Relaxed structures: P-6m2 WC(10-10) on Fm-3m LaMg3(110)

9 cells of WC(10-10) on 2 of LaMg3(110), with [1-219] along [1-1-2]; the film is strained by +5.0% and +1.5% in the plane and −1.8% along its normal. The learned potential PET-MAD placed the film on the substrate, for up to three pairs of terminations. DFT then relaxed up to 6 Å on each side of the interface, with the rest of the substrate held and the rest of the film rigid, and the same atoms of each slab alone.

The interface (45 C, 10 La, 30 Mg and 45 W atoms), relaxed in r2SCAN+rVV10:
130
Lattice="5.2818 7.4696 0 -5.2818 7.4696 0 0 0 38.4" pbc="T T F"
Mg -2.648 5.513 7.607
Mg 2.633 5.513 7.607
Mg -2.649 9.422 7.611
Mg 2.632 9.422 7.611
La -0.009 7.466 7.763
La 5.273 7.466 7.763
Mg -0.006 3.732 7.945
Mg -0.005 11.202 7.945
La -2.643 3.737 10.293
La 2.639 3.737 10.293
Mg -2.643 7.466 10.308
Mg 2.639 7.466 10.308
Mg -0.001 1.846 10.381
Mg -0.001 5.622 10.381
Mg -0.001 9.316 10.381
Mg -0.001 13.092 10.381
La 0 0 12.955
Mg 0 3.735 12.955
Mg -2.641 5.602 12.955
Mg 2.641 5.602 12.955
La 0 7.47 12.955
Mg -2.641 9.337 12.955
Mg 2.641 9.337 12.955
Mg 0 11.204 12.955
Mg -0.028 1.89 15.54
Mg 0.028 5.593 15.549
La -2.632 3.771 15.575
Mg -2.639 7.475 15.594
Mg 2.642 7.477 15.641
Mg 0.025 9.365 15.593
La -2.648 11.181 15.571
Mg -0.023 13.059 15.598
Mg 0.001 3.745 18.18
La -0.13 7.413 18.189
La -5.144 7.56 18.187
Mg 2.695 5.54 18.306
Mg 2.586 9.419 18.315
Mg 0.009 11.231 18.37
Mg -2.704 5.357 18.48
Mg -2.559 9.633 18.482
C -1.694 6.29 20.278
C -3.555 8.724 20.285
C -1.173 10.371 20.274
C 1.203 12.117 20.271
C 0.016 3.774 20.417
C 2.335 5.437 20.436
C 4.697 7.08 20.407
C 0.62 7.939 20.398
C 2.981 9.582 20.436
W 2.04 3.369 21.044
W -2.005 4.18 21.044
W -1.465 8.346 21.049
W 0.906 9.987 21.013
W -0.872 12.502 21.014
W -0.285 1.707 21.072
W 0.321 5.84 21.073
W -3.782 6.672 21.05
W 2.658 7.509 21.059
C 0.904 2.526 22.718
C -0.871 5.023 22.718
C 1.485 6.687 22.728
C -2.624 7.509 22.71
C 3.83 8.332 22.728
C -0.278 9.177 22.703
C 2.065 10.833 22.699
C -2.031 11.655 22.7
C 0.312 13.311 22.704
W -1.159 2.946 23.524
W 1.193 4.604 23.524
W -2.92 5.434 23.517
W 3.541 6.261 23.518
W -0.573 7.099 23.522
W -4.675 7.92 23.523
W 1.775 8.758 23.517
W -2.328 9.585 23.517
W 0.017 11.244 23.507
C 0.017 3.774 25.18
C 2.365 5.434 25.18
C -1.743 6.264 25.18
C 4.712 7.094 25.18
C 0.604 7.924 25.18
C -3.504 8.754 25.18
C 2.951 9.584 25.18
C -1.157 10.414 25.18
C 1.191 12.073 25.18
W -0.277 1.701 25.996
W 2.07 3.361 25.996
W -2.038 4.191 25.996
W 0.31 5.851 25.996
W -3.798 6.681 25.996
W 2.657 7.511 25.996
W -1.451 8.341 25.996
W 0.897 10.001 25.996
W -0.864 12.491 25.996
C 0.893 2.53 27.647
C -0.867 5.02 27.647
C 1.48 6.68 27.647
C -2.628 7.51 27.647
C 3.827 8.34 27.647
C -0.281 9.17 27.647
C 2.067 10.83 27.647
C -2.041 11.66 27.647
C 0.306 13.32 27.647
W -1.158 2.947 28.487
W 1.189 4.607 28.487
W -2.919 5.437 28.487
W 3.537 6.267 28.487
W -0.572 7.097 28.487
W -4.679 7.927 28.487
W 1.776 8.757 28.487
W -2.332 9.587 28.487
W 0.015 11.247 28.487
C 0.013 3.778 30.19
C 2.36 5.438 30.19
C -1.748 6.268 30.19
C 4.708 7.098 30.19
C 0.6 7.928 30.19
C -3.508 8.758 30.19
C 2.947 9.588 30.19
C -1.161 10.418 30.19
C 1.187 12.078 30.19
W -0.279 1.703 30.834
W 2.069 3.363 30.834
W -2.039 4.193 30.834
W 0.308 5.853 30.834
W -3.8 6.683 30.834
W 2.656 7.513 30.834
W -1.452 8.343 30.834
W 0.895 10.003 30.834
W -0.866 12.493 30.834

The strained slab of P-6m2 WC(10-10) alone (45 C and 45 W atoms), relaxed in r2SCAN+rVV10:
90
Lattice="5.2818 7.4696 0 -5.2818 7.4696 0 0 0 24" pbc="T T F"
C 0.012 3.79 6.824
C 2.36 5.449 6.824
C -1.748 6.279 6.825
C 4.707 7.109 6.825
C 0.599 7.939 6.824
C -3.509 8.769 6.824
C 2.946 9.599 6.824
C -1.162 10.429 6.824
C 1.186 12.089 6.824
W -0.283 1.713 7.373
W 2.065 3.373 7.373
W -2.043 4.203 7.373
W 0.304 5.863 7.373
W -3.804 6.693 7.373
W 2.652 7.523 7.373
W -1.456 8.353 7.373
W 0.891 10.013 7.373
W -0.87 12.503 7.373
C 0.891 2.544 9.075
C -0.869 5.034 9.075
C 1.478 6.694 9.075
C -2.63 7.524 9.075
C 3.826 8.354 9.075
C -0.282 9.184 9.075
C 2.065 10.843 9.075
C -2.043 11.674 9.075
C 0.305 13.333 9.075
W -1.162 2.96 9.869
W 1.186 4.62 9.869
W -2.922 5.449 9.869
W 3.533 6.279 9.869
W -0.575 7.109 9.869
W -4.683 7.939 9.869
W 1.773 8.769 9.869
W -2.335 9.599 9.869
W 0.012 11.259 9.869
C 0.012 3.789 11.531
C 2.359 5.449 11.531
C -1.749 6.278 11.531
C 4.707 7.109 11.531
C 0.599 7.938 11.531
C -3.509 8.768 11.531
C 2.946 9.598 11.531
C -1.162 10.428 11.531
C 1.186 12.088 11.531
W -0.282 1.716 12.347
W 2.065 3.376 12.347
W -2.043 4.206 12.347
W 0.304 5.866 12.347
W -3.804 6.696 12.347
W 2.652 7.526 12.347
W -1.456 8.356 12.347
W 0.891 10.015 12.347
W -0.869 12.505 12.347
C 0.888 2.545 13.998
C -0.873 5.035 13.998
C 1.475 6.695 13.998
C -2.633 7.525 13.998
C 3.822 8.355 13.998
C -0.286 9.185 13.998
C 2.062 10.845 13.998
C -2.046 11.675 13.998
C 0.301 13.334 13.998
W -1.163 2.962 14.838
W 1.184 4.622 14.838
W -2.924 5.452 14.838
W 3.531 6.282 14.838
W -0.577 7.112 14.838
W -4.685 7.942 14.838
W 1.771 8.772 14.838
W -2.337 9.602 14.838
W 0.01 11.261 14.838
C 0.008 3.793 16.541
C 2.355 5.453 16.541
C -1.753 6.283 16.541
C 4.703 7.113 16.541
C 0.595 7.942 16.541
C -3.513 8.772 16.541
C 2.942 9.602 16.541
C -1.166 10.432 16.541
C 1.181 12.092 16.541
W -0.284 1.718 17.185
W 2.063 3.378 17.185
W -2.045 4.208 17.185
W 0.303 5.868 17.185
W -3.805 6.698 17.185
W 2.65 7.528 17.185
W -1.458 8.358 17.185
W 0.89 10.018 17.185
W -0.871 12.507 17.185
